Relaxed surfaces of Ru2Pt (R-3m)

Miller indices refer to the conventional cell with roughly a = 2.7 Å, c = 39.8 Å. A slab's termination, or an adsorbate's site, needn't be the most stable one. Unless it was free, the lattice is the bulk crystal's, which may come from another functional.

A (0001) slab (2 Pt and 4 Ru atoms), relaxed in r2SCAN:
6
Lattice="2.7142 0 0 -1.3571 2.3506 0 0 0 25.2803" pbc="T T F"
Pt 0 0 7.221
Ru 0 1.567 9.502
Ru 1.357 0.784 11.568
Ru 0 1.567 13.712
Ru 1.357 0.784 15.778
Pt 0 0 18.06
